Relaxed structures from a DFT study of C on N's site in YAl3N4 (Cm)

They can include metastable forms and reference structures, such as a clean host or a free molecule. Learned potentials proposed many of the starting structures, and made any amorphous part.

A periodic cell (Al27CN35Y9, charge -1), relaxed in r2SCAN:
72
Lattice="0 -9.8123 0 9.1326 0 5.0285 -8.6343 -4.9061 5.0669" pbc="T T T"
N 0.106 -8.131 1.356
N 0.134 -4.908 1.358
N 0.106 -1.685 1.358
Al 1.839 -8.168 2.08
Al 1.849 -4.907 2.088
Al 1.84 -1.644 2.082
Al -1.355 -8.166 2.462
Al -1.347 -4.907 2.468
Al -1.356 -1.648 2.462
N -1.218 -9.813 3.436
N 4.769 -8.17 3.441
N 4.719 -4.906 3.432
N 4.77 -1.64 3.442
N -1.243 -6.535 3.47
N -1.246 -3.279 3.472
N -4.629 -6.555 3.916
N -4.627 -3.254 3.919
N -4.638 -9.812 3.953
N 1.261 -8.159 3.97
N 1.271 -4.906 3.962
N 1.259 -1.654 3.971
Al -5.525 -4.906 4.45
Al -5.517 -11.452 4.47
Al 0.397 -9.813 4.458
Al -5.515 -8.172 4.472
Al 6.368 -8.189 4.466
Al 0.382 -6.541 4.486
Al 6.327 -4.905 4.458
Al 0.38 -3.274 4.484
Al 6.369 -1.625 4.469
Y -2.718 -9.812 5.045
Y 3.222 -8.189 4.989
Y 3.209 -4.909 5.026
Y 3.221 -1.626 4.986
Y -2.748 -13.097 5.086
Y -8.62 -11.436 5.058
Y -2.747 -6.529 5.086
Y -8.485 -4.909 5.128
N 3.364 -6.563 6.346
N 3.364 -3.252 6.346
N -2.563 -11.441 6.395
N 3.357 -9.815 6.362
N -2.564 -8.185 6.396
N -2.502 -4.906 6.442
N -5.816 -11.421 6.528
N 0.107 -9.814 6.51
N -5.816 -8.205 6.528
N 6.032 -8.182 6.497
N 0.113 -6.553 6.518
C -5.837 -4.906 6.479
N 6.024 -4.906 6.491
N 0.113 -3.258 6.517
N 6.028 -1.628 6.499
Al -0.858 -11.445 7.138
Al 5.058 -9.81 7.114
Al -0.856 -8.179 7.135
Al 5.064 -6.558 7.105
Al 5.063 -3.255 7.106
Al -0.811 -4.905 7.178
Al -4.039 -11.449 7.516
Al 1.884 -9.811 7.48
Al -4.039 -8.174 7.518
Al 1.886 -6.549 7.466
Al -4.052 -4.906 7.494
Al 1.885 -3.263 7.467
N 2.002 -4.906 8.403
N 2.007 -11.447 8.467
N 2.01 -8.176 8.468
N -1.412 -11.436 9.009
N -1.41 -8.186 9.006
N -1.331 -4.907 9.059
Y 0.511 -8.189 10.084

A periodic cell (Al27CN35Y9, charge +1), relaxed in r2SCAN:
72
Lattice="0 -9.8123 0 9.1326 0 5.0285 -8.6343 -4.9061 5.0669" pbc="T T T"
Y 0.225 -9.814 0.171
N 0.12 -8.109 1.408
N 0.139 -4.908 1.391
N 0.12 -1.708 1.407
Al 1.844 -8.08 2.121
Al 1.855 -4.906 2.115
Al 1.843 -1.731 2.12
Al -1.357 -8.154 2.509
Al -1.354 -4.907 2.497
Al -1.357 -1.658 2.509
Al 4.594 -9.811 2.729
N -1.203 -9.812 3.449
N 4.748 -4.906 3.431
N 4.838 -8.164 3.477
N -1.307 -6.519 3.542
N -1.308 -3.292 3.54
N 4.837 -1.647 3.477
N -4.611 -6.602 3.872
N -4.607 -3.209 3.872
N -4.592 -9.811 3.95
N 1.271 -8.145 3.991
N 1.265 -4.905 3.983
N 1.269 -1.665 3.989
Al -5.415 -4.905 4.38
Al -5.481 -11.425 4.463
Al 0.406 -9.812 4.468
Al -5.482 -8.198 4.462
Al 6.444 -8.171 4.492
Al 0.365 -6.536 4.49
Al 6.356 -4.906 4.465
Al 0.364 -3.276 4.488
Al 6.443 -1.641 4.492
Y 3.235 -8.175 5.012
Y 3.22 -4.908 5.029
Y 3.231 -1.643 5.01
Y -8.603 -11.426 5.076
Y -2.68 -9.815 5.052
Y -8.604 -8.203 5.075
Y -2.82 -6.42 5.189
Y -2.816 -3.395 5.191
N -4.324 -4.903 6.036
N 3.414 -6.561 6.346
N 3.414 -3.255 6.348
N -2.559 -11.502 6.373
N 3.376 -9.816 6.358
N -2.561 -8.126 6.372
N 0.103 -9.812 6.51
N 6.076 -8.19 6.477
N 0.138 -6.565 6.508
C -5.862 -4.904 6.465
N 6.057 -4.906 6.48
N 0.14 -3.247 6.509
N 6.079 -1.621 6.478
N -5.784 -11.412 6.551
N -5.784 -8.21 6.551
Al -0.841 -11.447 7.135
Al 5.092 -9.813 7.108
Al -0.843 -8.178 7.134
Al 5.128 -6.57 7.083
Al 5.129 -3.241 7.083
Al -0.11 -4.906 7.434
Al 1.969 -12.994 7.464
Al -4.018 -11.434 7.518
Al 1.892 -9.813 7.475
Al -4.019 -8.191 7.518
Al 1.968 -6.629 7.463
N 1.828 -4.906 8.287
N 2.03 -11.425 8.486
N 2.029 -8.2 8.484
N -1.379 -11.432 8.996
N -1.381 -8.191 8.995
N -1.269 -4.906 8.962

A periodic cell (Al27CN35Y9, charge +3), relaxed in r2SCAN:
72
Lattice="0 -9.8123 0 9.1326 0 5.0285 -8.6343 -4.9061 5.0669" pbc="T T T"
Y 0.009 -9.817 0.107
N 0.126 -8.128 1.372
N 0.148 -4.916 1.413
N 0.121 -1.669 1.383
Al 1.854 -4.865 2.139
Al 1.76 -1.805 2.19
Al 1.642 -7.763 2.258
Al -1.363 -8.155 2.523
Al -1.363 -4.903 2.499
Al -1.349 -1.661 2.533
N -1.195 -9.804 3.443
N 4.761 -4.905 3.417
N 4.876 -8.157 3.453
N -1.29 -6.527 3.548
N 4.881 -1.689 3.501
N -1.315 -3.295 3.562
N -4.595 -9.815 3.947
N -4.606 -6.568 3.875
N -4.631 -3.253 3.897
N 1.265 -8.123 4.023
N 1.272 -4.895 4.002
N 1.253 -1.656 4
Al -5.53 -4.917 4.111
Al -5.486 -11.433 4.428
Al -5.478 -8.192 4.429
Al 0.391 -9.809 4.492
Al 6.409 -8.054 4.548
Al 0.352 -6.502 4.543
Al 6.365 -4.903 4.465
Al 0.354 -3.275 4.514
Al 6.418 -1.779 4.579
Y -8.591 -11.392 5.044
Y -2.681 -9.804 5.047
Y 3.279 -8.192 4.981
Y 3.243 -4.904 5.034
Y 3.253 -1.635 4.985
Y -8.559 -8.215 5.076
Y -2.788 -6.391 5.175
Y -2.81 -3.443 5.225
N -4.457 -4.901 6.143
N -2.563 -11.513 6.349
N 3.388 -9.817 6.341
N 3.399 -6.57 6.349
N -2.56 -8.097 6.354
C -5.651 -5.217 6.359
N 3.402 -3.251 6.363
N 0.097 -9.807 6.497
N 6.087 -8.181 6.482
N 0.128 -6.572 6.508
N 6.05 -4.909 6.479
N 0.135 -3.231 6.512
N 6.091 -1.638 6.509
N -5.799 -11.419 6.574
N -5.801 -8.18 6.551
Al -0.849 -11.431 7.12
Al 5.091 -9.82 7.109
Al -0.85 -8.186 7.133
Al 5.12 -6.567 7.078
Al 5.121 -3.248 7.097
Al -0.224 -4.902 7.328
Al 1.919 -12.977 7.434
Al 1.916 -6.647 7.427
Al -3.999 -11.436 7.52
Al 1.899 -9.808 7.454
Al -4.005 -8.183 7.517
Al -3.257 -4.933 7.962
N 1.784 -4.908 8.314
N 2.027 -11.418 8.468
N 2.034 -8.199 8.465
N -1.444 -4.912 8.878
N -1.363 -11.412 8.992
N -1.337 -8.22 9.009

A periodic cell (Al27CN35Y9, atomic moments summing to 0.6 μB), relaxed in r2SCAN:
72
Lattice="0 -9.8123 0 9.1326 0 5.0285 -8.6343 -4.9061 5.0669" pbc="T T T"
N 0.146 -4.904 1.345
N 0.148 -8.151 1.352
N 0.155 -1.66 1.356
Al 1.859 -8.09 2.099
Al 1.855 -4.906 2.088
Al 1.867 -1.722 2.101
Al -1.338 -8.173 2.454
Al -1.338 -4.905 2.454
Al -1.335 -1.638 2.455
N -1.201 -9.812 3.426
N 4.751 -8.161 3.449
N -1.226 -6.54 3.446
N 4.731 -4.907 3.438
N -1.226 -3.272 3.449
N 4.755 -1.656 3.454
N -4.631 -6.551 3.933
N -4.63 -3.262 3.934
N -4.62 -9.812 3.955
N 1.283 -8.159 3.969
N 1.279 -4.906 3.958
N 1.285 -1.652 3.969
Al -5.547 -4.908 4.376
Al -5.511 -11.443 4.465
Al 0.408 -9.812 4.455
Al -5.512 -8.182 4.464
Al 6.359 -8.176 4.476
Al 0.389 -6.538 4.476
Al 6.339 -4.907 4.461
Al 0.391 -3.274 4.478
Al 6.363 -1.638 4.478
Y -2.692 -9.815 5.042
Y 3.226 -8.181 5.03
Y 3.219 -4.907 5.033
Y 3.227 -1.637 5.031
Y -8.615 -8.181 5.055
Y -2.722 -6.532 5.063
Y -8.556 -4.908 5.089
Y -2.723 -3.281 5.066
N -2.558 -11.448 6.389
N 3.366 -9.815 6.379
N -2.559 -8.179 6.389
N 3.365 -6.551 6.367
N -2.56 -4.909 6.436
N 3.367 -3.265 6.37
N -5.799 -11.408 6.525
N 0.11 -9.813 6.504
N -5.797 -8.216 6.526
N 6.04 -8.177 6.5
N 0.1 -6.545 6.503
C -5.88 -4.9 6.459
N 6.033 -4.906 6.491
N 0.102 -3.267 6.504
N 6.044 -1.637 6.5
Al -0.853 -11.448 7.133
Al 5.072 -9.814 7.117
Al -0.855 -8.178 7.132
Al 5.073 -6.548 7.107
Al 5.074 -3.264 7.11
Al -0.836 -4.907 7.159
Al -4.024 -11.436 7.514
Al 1.88 -9.814 7.483
Al -4.024 -8.189 7.515
Al 1.868 -6.553 7.459
Al 1.871 -3.261 7.462
Al -4.005 -4.91 7.59
N 1.964 -4.908 8.4
N 2.006 -11.449 8.47
N 2.006 -8.178 8.467
N -1.408 -11.443 9.004
N -1.406 -8.183 9.005
N -1.372 -4.906 9.038
Y 0.514 -11.439 10.083

A periodic cell (Al27CN35Y9, charge +2, atomic moments summing to 0.6 μB), relaxed in r2SCAN:
72
Lattice="0 -9.8123 0 9.1326 0 5.0285 -8.6343 -4.9061 5.0669" pbc="T T T"
Y -0.03 -9.813 0.098
N 0.137 -8.159 1.379
N 0.142 -4.908 1.407
N 0.134 -1.657 1.377
Al 1.819 -8.087 2.143
Al 1.856 -4.906 2.127
Al 1.816 -1.724 2.14
Al -1.339 -8.153 2.521
Al -1.365 -4.907 2.49
Al -1.339 -1.661 2.523
Al 5.214 -9.811 2.89
N -1.207 -9.812 3.446
N 4.764 -4.904 3.411
N 4.842 -8.116 3.501
N -1.303 -6.521 3.539
N -1.305 -3.295 3.541
N 4.842 -1.692 3.506
N -4.623 -6.569 3.897
N -4.627 -3.243 3.898
N -4.59 -9.811 3.951
N 1.257 -8.152 3.979
N 1.28 -4.906 3.989
N 1.253 -1.66 3.975
Al -5.51 -4.908 4.313
Al -5.483 -11.43 4.453
Al 0.394 -9.812 4.474
Al -5.482 -8.193 4.452
Al 6.4 -8.049 4.54
Al 0.369 -6.532 4.486
Al 6.372 -4.905 4.459
Al 0.367 -3.282 4.486
Al 6.4 -1.763 4.545
Y 3.225 -8.182 4.995
Y 3.244 -4.908 5.029
Y 3.22 -1.637 4.994
Y -8.563 -11.425 5.085
Y -2.678 -9.811 5.056
Y -8.561 -8.204 5.084
Y -2.809 -6.383 5.19
Y -2.813 -3.422 5.191
N -4.359 -4.91 6.187
N 3.389 -9.817 6.348
N -2.562 -11.521 6.363
N -2.565 -8.099 6.364
N 3.402 -6.563 6.356
N 3.402 -3.255 6.357
N -5.801 -11.438 6.544
N 0.099 -9.811 6.498
N -5.802 -8.185 6.545
N 6.09 -8.179 6.486
N 0.135 -6.575 6.492
C -5.718 -4.905 6.458
N 6.047 -4.907 6.475
N 0.14 -3.235 6.495
N 6.093 -1.635 6.492
Al -0.842 -11.441 7.125
Al 5.096 -9.814 7.11
Al -0.844 -8.182 7.125
Al 5.114 -6.56 7.097
Al 5.114 -3.253 7.098
Al -0.172 -4.905 7.332
Al 1.94 -12.991 7.454
Al -4.026 -11.436 7.509
Al 1.901 -9.812 7.464
Al -4.027 -8.184 7.511
Al 1.939 -6.633 7.452
N 1.765 -4.907 8.324
N 2.032 -11.421 8.473
N 2.034 -8.203 8.471
N -1.493 -4.907 8.807
N -1.341 -11.413 9.001
N -1.34 -8.209 9.001

A periodic cell (Al27CN35Y9, charge +5), relaxed in r2SCAN:
72
Lattice="0 -9.8123 0 9.1326 0 5.0285 -8.6343 -4.9061 5.0669" pbc="T T T"
N 0.139 -1.675 1.292
N 0.18 -8.209 1.366
N 0.21 -4.97 1.378
Al 1.862 -4.978 2.173
Al 1.696 -1.951 2.19
Al 1.687 -7.845 2.273
Al -1.306 -8.207 2.492
Al -1.254 -4.886 2.498
Al -1.308 -1.606 2.458
N -1.164 -9.817 3.434
N -1.226 -3.241 3.418
N 4.766 -1.676 3.449
N 4.73 -8.196 3.511
N -1.409 -6.549 3.486
N 4.644 -4.95 3.491
N -4.518 -3.261 3.755
N -4.607 -9.876 3.936
N 1.234 -4.944 4.016
N 1.305 -1.674 3.982
N 1.314 -8.118 4.061
Al -5.489 -11.558 4.352
Al 6.34 -4.899 4.358
Al 0.427 -9.816 4.486
Al 6.394 -8.113 4.464
Al 0.352 -3.265 4.48
Al 6.365 -1.71 4.485
Al 0.281 -6.544 4.558
Al -5.771 -8.681 4.692
Y -8.581 -11.467 5.042
Y -2.662 -9.834 5.042
Y -3.09 -6.517 5.04
N -5.403 -5.472 5.041
Y 8.999 -3.356 5.044
Y 3.261 -1.618 5.029
Y 3.157 -4.967 5.123
Y -2.707 -3.31 5.068
Y 3.281 -8.007 5.183
C -5.805 -5.494 6.155
N 3.354 -9.722 6.341
N -2.616 -8.118 6.315
N -2.384 -5.031 6.315
N -2.613 -11.463 6.406
N 6.119 -8.191 6.429
N 6.208 -4.793 6.376
N 3.389 -3.335 6.446
N 0.028 -3.202 6.411
N 6.085 -1.554 6.426
N -5.805 -11.497 6.525
N 0.074 -9.802 6.48
N 0.211 -6.617 6.512
N -5.81 -8.307 6.58
Al 5.535 -6.47 6.803
N 3.7 -6.29 7.015
Al 5.267 -3.151 6.999
Al -0.904 -11.419 7.106
Al 5.081 -9.787 7.088
Al -0.891 -8.16 7.062
Al -0.662 -4.933 7.062
Al 1.676 -12.929 7.333
Al 1.82 -9.799 7.435
Al -4.064 -11.486 7.515
Al -4.001 -8.221 7.553
Al 1.816 -6.605 7.598
Al -3.274 -4.931 7.899
N 1.685 -4.808 8.201
Al 3.526 -4.662 8.172
N 2.004 -11.421 8.407
N 1.989 -8.219 8.57
N -1.454 -8.188 8.906
N -1.511 -4.905 8.913
N -1.382 -11.427 8.991
Y 0.484 -4.914 10.063

A periodic cell (Al27CN35Y9, charge +4, atomic moments summing to 0.5 μB), relaxed in r2SCAN:
72
Lattice="0 -9.8123 0 9.1326 0 5.0285 -8.6343 -4.9061 5.0669" pbc="T T T"
Y -0.013 -9.843 0.099
N 0.152 -8.16 1.371
N 0.156 -4.938 1.418
N 0.1 -1.71 1.367
Al 1.863 -4.889 2.136
Al 1.687 -1.915 2.22
Al 1.66 -7.772 2.26
Al -1.34 -8.174 2.519
Al -1.351 -4.916 2.505
Al -1.354 -1.674 2.531
N -1.171 -9.822 3.431
N 4.894 -8.15 3.439
N 4.756 -4.902 3.425
N -1.292 -6.552 3.549
N 4.892 -1.67 3.46
N -1.32 -3.304 3.568
Al -5.492 -4.899 3.696
N -4.593 -9.806 3.93
N -4.581 -6.531 3.888
N -4.6 -3.258 3.879
N 1.293 -8.132 4.03
N 1.269 -4.909 4.006
N 1.266 -1.685 4.021
Al -5.479 -11.431 4.411
Al -5.475 -8.178 4.418
Al 0.408 -9.82 4.495
Al 6.43 -8.036 4.546
Al 0.357 -6.518 4.538
Al 6.368 -4.905 4.46
Al 0.346 -3.295 4.527
Al 6.431 -1.787 4.561
Y -8.576 -11.419 5.048
Y -2.672 -9.804 5.021
Y 3.304 -8.163 4.999
Y 3.238 -4.909 5.039
Y 3.277 -1.661 4.992
Y -8.565 -8.251 5.058
Y -2.759 -6.394 5.196
Y -2.811 -3.41 5.23
N -4.681 -4.818 6.241
N -2.558 -11.49 6.347
N 3.391 -9.819 6.317
N -2.561 -8.111 6.346
N 3.415 -6.54 6.408
N 3.411 -3.28 6.406
N 0.106 -9.806 6.491
N 6.101 -8.188 6.471
N 0.115 -6.572 6.505
N 6.066 -4.909 6.478
N 0.121 -3.232 6.509
N 6.094 -1.631 6.484
N -5.791 -11.425 6.565
N -5.803 -8.193 6.556
C -5.717 -5.245 6.643
Al -0.848 -11.417 7.119
Al 5.093 -9.819 7.096
Al -0.852 -8.2 7.125
Al 5.173 -6.583 7.077
Al 5.17 -3.229 7.076
Al -0.255 -4.901 7.313
Al 1.876 -12.95 7.418
Al 1.903 -9.806 7.442
Al 1.876 -6.668 7.416
Al -3.999 -11.421 7.51
Al -4.007 -8.194 7.505
Al -3.207 -4.914 8.002
N 1.774 -4.904 8.31
N 2.032 -11.41 8.459
N 2.039 -8.2 8.457
N -1.439 -4.909 8.887
N -1.347 -11.402 8.99
N -1.34 -8.224 8.995

A periodic cell (Al27CN35Y9, charge -1), relaxed in r2SCAN:
72
Lattice="0 -9.8123 0 9.1326 0 5.0285 -8.6343 -4.9061 5.0669" pbc="T T T"
Y 0.006 -6.542 0.003
Y 0.005 -3.273 0.004
N 0.142 -8.182 1.335
N 0.161 -4.908 1.342
N 0.145 -1.632 1.336
Al 1.841 -8.182 2.085
Al 1.861 -4.907 2.088
Al 1.845 -1.63 2.087
Al -1.329 -8.178 2.454
Al -1.315 -4.906 2.469
Al -1.328 -1.632 2.453
N -1.207 -9.811 3.444
N -1.178 -6.545 3.42
N 4.711 -4.906 3.439
N -1.173 -3.265 3.416
N 4.699 -8.176 3.451
N 4.697 -1.639 3.453
N -4.633 -9.81 3.98
N 1.287 -8.18 3.952
N -4.659 -6.554 3.957
N 1.297 -4.906 3.956
N -4.66 -3.261 3.959
N 1.286 -1.63 3.953
Al 6.322 -8.19 4.448
Al 6.322 -1.623 4.449
Al -5.519 -11.446 4.486
Al 0.401 -9.811 4.469
Al -5.524 -8.178 4.487
Al 0.406 -6.541 4.476
Al -5.493 -4.908 4.508
Al 6.325 -4.906 4.459
Al 0.408 -3.272 4.476
Y -2.705 -13.031 5.006
Y 3.209 -11.441 5.043
Y 3.208 -8.185 5.045
Y -2.71 -6.589 5.011
Y 3.214 -4.906 5.042
Y -2.7 -9.819 5.069
C -2.59 -4.908 6.283
N -2.553 -11.431 6.429
N 3.365 -9.813 6.403
N -2.554 -8.198 6.425
N 3.372 -6.545 6.378
N 3.373 -3.267 6.381
N -5.814 -11.452 6.532
N 0.118 -9.815 6.516
N -5.814 -8.175 6.533
N 6.03 -8.179 6.509
N 0.155 -6.563 6.517
N -5.867 -4.905 6.536
N 6.034 -4.904 6.506
N 0.156 -3.253 6.518
N 6.032 -1.631 6.508
Al -0.851 -11.458 7.147
Al 5.069 -9.812 7.138
Al -0.853 -8.171 7.143
Al 5.065 -6.544 7.13
Al -0.869 -4.908 7.086
Al 5.067 -3.265 7.134
Al -4.033 -11.457 7.521
Al 1.877 -9.812 7.501
Al -4.033 -8.168 7.52
Al 1.9 -6.542 7.501
Al -4.059 -4.91 7.468
Al 1.9 -3.271 7.502
N 2.003 -11.443 8.488
N 2 -8.181 8.488
N 2.026 -4.907 8.48
N -1.423 -11.45 9.024
N -1.422 -8.173 9.021
N -1.411 -4.905 9.012
Y 0.523 -4.908 10.078

A periodic cell (Al27CN35Y9, charge +1), relaxed in r2SCAN:
72
Lattice="0 -9.8123 0 9.1326 0 5.0285 -8.6343 -4.9061 5.0669" pbc="T T T"
N 0.119 -8.232 1.287
N 0.118 -1.605 1.287
N 0.125 -4.915 1.384
Al 1.828 -8.204 2.046
Al 1.827 -1.63 2.046
Al 1.846 -4.917 2.086
Al -1.335 -8.178 2.461
Al -1.36 -4.916 2.484
Al -1.335 -1.655 2.46
Al 4.439 -9.825 2.569
N -1.222 -9.823 3.414
N 4.711 -4.919 3.415
N 4.588 -8.126 3.474
N -1.273 -6.555 3.506
N -1.273 -3.279 3.507
N 4.585 -1.714 3.473
N -4.61 -9.822 3.948
N 1.259 -8.198 3.889
N 1.257 -1.635 3.889
N -4.585 -6.526 4.037
N 1.299 -4.915 3.956
N -4.588 -3.305 4.038
Al 0.388 -9.823 4.419
Al 6.23 -8.083 4.391
Al 0.412 -6.572 4.409
Al 6.333 -4.916 4.434
Al 0.41 -3.261 4.413
Al 6.23 -1.749 4.387
Al -5.483 -11.458 4.497
Al -5.483 -8.186 4.497
Al -5.552 -4.917 4.523
Y -2.695 -9.821 5.025
Y 8.834 -9.825 4.956
Y 3.121 -11.492 5.101
Y -8.614 -11.444 5.072
Y -8.614 -8.199 5.069
Y 3.121 -8.144 5.101
Y 3.244 -4.915 5.067
Y -2.673 -6.424 5.271
Y -2.677 -3.404 5.266
N -2.565 -11.474 6.389
N 3.372 -9.818 6.377
N -2.569 -8.171 6.387
N 6.064 -8.195 6.447
N 0.261 -6.623 6.443
N 3.424 -6.52 6.449
N 3.423 -3.306 6.448
N 0.261 -3.215 6.447
N 6.064 -1.635 6.447
N -5.839 -11.454 6.507
N 0.128 -9.822 6.492
N -5.84 -8.192 6.506
N -5.803 -4.918 6.536
N 6.063 -4.914 6.49
Al -0.405 -4.919 6.954
Al -0.824 -11.444 7.112
Al 5.085 -9.821 7.094
Al -0.827 -8.201 7.11
C -2.297 -4.925 7.09
Al 5.126 -6.537 7.172
Al 5.124 -3.292 7.172
Al -4.096 -11.439 7.494
Al 1.914 -9.821 7.517
Al -4.097 -8.21 7.493
Al 1.953 -6.577 7.542
Al 1.954 -3.255 7.544
N 2.033 -11.446 8.502
N 2.033 -8.196 8.5
N -1.66 -4.914 8.541
N 1.886 -4.917 8.537
N -1.405 -11.45 8.968
N -1.405 -8.193 8.967

A periodic cell (Al27CN35Y9, charge +3), relaxed in r2SCAN:
72
Lattice="0 -9.8123 0 9.1326 0 5.0285 -8.6343 -4.9061 5.0669" pbc="T T T"
Y 0.007 -9.813 0.018
N 0.115 -1.659 1.349
N 0.123 -8.157 1.353
N 0.156 -4.909 1.419
N 2.666 -9.834 1.619
Al 1.865 -4.904 2.138
Al 1.705 -7.929 2.207
Al 1.703 -1.873 2.202
Al -1.34 -8.167 2.517
Al -1.347 -4.907 2.508
Al -1.342 -1.649 2.519
N -1.181 -9.813 3.449
N 4.875 -8.151 3.447
N 4.755 -4.902 3.424
N 4.876 -1.652 3.452
N -1.288 -6.537 3.552
N -1.293 -3.283 3.555
N -4.58 -6.561 3.901
Al -5.435 -4.905 3.876
N -4.584 -3.248 3.898
N -4.602 -9.811 3.95
N 1.28 -8.144 4.008
N 1.281 -4.907 4.005
N 1.272 -1.668 4.004
Al -5.488 -11.436 4.435
Al -5.486 -8.187 4.438
Al 0.403 -9.813 4.499
Al 0.37 -6.525 4.526
Al 6.368 -4.904 4.463
Al 0.368 -3.289 4.524
Al 6.413 -8.052 4.565
Al 6.413 -1.758 4.569
Y -2.676 -9.807 5.04
Y 3.281 -8.179 4.994
Y 3.244 -4.911 5.047
Y 3.273 -1.641 4.992
Y -8.573 -11.403 5.065
Y -8.572 -8.225 5.065
Y -2.753 -6.389 5.217
Y -2.762 -3.417 5.22
C -4.865 -4.906 6.187
N 3.391 -9.817 6.338
N -2.546 -11.499 6.36
N -2.549 -8.116 6.361
N 3.412 -6.561 6.387
N 3.411 -3.261 6.385
N 0.113 -9.811 6.504
N 6.088 -8.184 6.495
N 0.128 -6.562 6.519
N 6.06 -4.907 6.488
N 0.132 -3.248 6.52
N 6.087 -1.631 6.499
N -5.801 -11.451 6.559
N -5.805 -8.172 6.559
Al -0.836 -11.428 7.133
Al 5.089 -9.814 7.112
Al -0.838 -8.194 7.134
Al 5.154 -6.581 7.081
Al -0.597 -4.904 7.147
Al 5.152 -3.232 7.08
Al 1.889 -6.609 7.447
Al 1.89 -3.204 7.447
Al -3.999 -11.433 7.516
Al 1.908 -9.812 7.46
Al -4.001 -8.182 7.517
Al -3.164 -4.902 7.93
N 1.93 -4.908 8.386
N 2.032 -11.433 8.465
N 2.034 -8.192 8.465
N -1.463 -4.903 8.944
N -1.353 -11.41 9.006
N -1.352 -8.21 9.007

A periodic cell (Al27CN35Y9, atomic moments summing to 0.8 μB), relaxed in r2SCAN:
72
Lattice="0 -9.8123 0 9.1326 0 5.0285 -8.6343 -4.9061 5.0669" pbc="T T T"
N 0.153 -4.911 1.344
N 0.135 -8.165 1.353
N 0.136 -1.659 1.356
Al 1.83 -8.169 2.098
Al 1.856 -4.911 2.087
Al 1.833 -1.652 2.097
Al -1.344 -8.19 2.455
Al -1.327 -4.915 2.452
Al -1.345 -1.642 2.455
N -1.211 -9.821 3.443
N 4.705 -8.19 3.443
N -1.196 -6.551 3.428
N 4.714 -4.919 3.42
N -1.205 -3.277 3.435
N 4.711 -1.642 3.433
N -4.627 -9.819 3.983
N 1.285 -8.181 3.965
N -4.65 -6.554 3.957
N 1.284 -4.909 3.957
N -4.632 -3.271 3.966
N 1.291 -1.64 3.965
Al -5.515 -11.453 4.497
Al 0.401 -9.818 4.475
Al -5.521 -8.191 4.494
Al 6.333 -8.195 4.461
Al 0.404 -6.545 4.48
Al -5.507 -4.912 4.492
Al 6.321 -4.912 4.454
Al 0.405 -3.273 4.478
Al 6.337 -1.626 4.457
Y -2.709 -6.585 4.994
Y 3.22 -4.914 5.032
Y -2.7 -3.308 5.026
Y 3.222 -1.644 5.049
Y -2.695 -9.838 5.068
Y 3.212 -8.189 5.053
Y -8.584 -4.913 5.092
N -2.563 -11.491 6.403
N 3.357 -9.825 6.402
N -2.557 -8.183 6.402
N 3.368 -6.546 6.383
C -2.566 -4.95 6.432
N 3.371 -3.284 6.387
N -5.817 -11.457 6.536
N 0.102 -9.825 6.519
N -5.815 -8.179 6.535
N 6.023 -8.186 6.505
N 0.148 -6.565 6.526
N -5.879 -4.909 6.534
N 6.034 -4.913 6.502
N 0.14 -3.269 6.523
N 6.024 -1.638 6.503
Al -0.859 -11.466 7.142
Al 5.064 -9.82 7.141
Al -0.854 -8.181 7.14
Al 5.068 -6.548 7.118
Al 5.072 -3.277 7.123
Al -0.764 -4.917 7.17
Al -4.044 -11.467 7.513
Al 1.873 -9.828 7.506
Al -4.04 -8.185 7.508
Al 1.905 -6.56 7.509
Al -4.151 -4.912 7.526
Al 1.9 -3.278 7.506
N 2.011 -11.46 8.492
N 2.008 -8.195 8.49
N 2.016 -4.917 8.479
N -1.431 -11.455 9.009
N -1.432 -8.18 9.007
N -1.377 -4.909 9.047
Y 0.498 -11.451 10.089
Y 0.498 -8.184 10.089

A periodic cell (Al27CN35Y9, charge +2, atomic moments summing to 0.6 μB), relaxed in r2SCAN:
72
Lattice="0 -9.8123 0 9.1326 0 5.0285 -8.6343 -4.9061 5.0669" pbc="T T T"
N 0.113 -8.233 1.288
N 0.113 -1.601 1.289
N 0.125 -4.917 1.394
Al 1.819 -8.199 2.046
Al 1.819 -1.633 2.047
Al 1.846 -4.916 2.094
Al -1.334 -8.18 2.471
Al -1.365 -4.916 2.481
Al -1.334 -1.651 2.47
Al 4.394 -9.822 2.602
N -1.233 -9.822 3.425
N 4.723 -4.916 3.404
N 4.606 -8.134 3.472
N -1.285 -6.555 3.512
N -1.286 -3.277 3.513
N 4.607 -1.701 3.47
N 1.255 -8.196 3.889
N 1.255 -1.635 3.889
N -4.596 -9.822 3.956
N -4.582 -6.525 4.036
N 1.296 -4.915 3.965
N -4.585 -3.307 4.035
Al 0.386 -9.822 4.42
Al 6.207 -8.036 4.449
Al 0.409 -6.572 4.41
Al 6.337 -4.916 4.441
Al 0.409 -3.26 4.411
Al 6.208 -1.797 4.448
Al -5.479 -11.453 4.502
Al -5.478 -8.192 4.502
Al -5.559 -4.917 4.52
Y -2.688 -9.823 5.05
Y 8.829 -9.823 4.973
Y 3.116 -11.491 5.098
Y -8.602 -11.442 5.079
Y -8.6 -8.203 5.078
Y 3.114 -8.152 5.1
Y 3.25 -4.916 5.065
Y -2.682 -6.412 5.243
Y -2.685 -3.422 5.241
N -2.559 -11.515 6.389
N 3.374 -9.822 6.374
N 6.064 -8.195 6.446
N -2.56 -8.133 6.389
N 0.255 -6.627 6.445
N 3.425 -6.526 6.444
N 3.424 -3.304 6.443
N 0.256 -3.207 6.447
N 6.066 -1.635 6.445
N -5.839 -11.457 6.512
N 0.119 -9.822 6.495
N -5.839 -8.189 6.511
N -5.8 -4.916 6.537
N 6.06 -4.915 6.491
Al -0.301 -4.917 6.986
Al -0.818 -11.444 7.119
Al 5.082 -9.821 7.104
Al -0.818 -8.202 7.119
Al 5.123 -6.534 7.171
C -2.258 -4.917 7.196
Al 5.122 -3.296 7.171
Al -4.098 -11.44 7.487
Al 1.916 -9.822 7.517
Al -4.098 -8.206 7.486
Al 1.965 -6.589 7.546
Al 1.966 -3.243 7.547
N 2.04 -11.443 8.504
N 2.041 -8.201 8.502
N -1.62 -4.914 8.498
N 1.867 -4.917 8.525
N -1.402 -11.454 8.98
N -1.4 -8.19 8.98
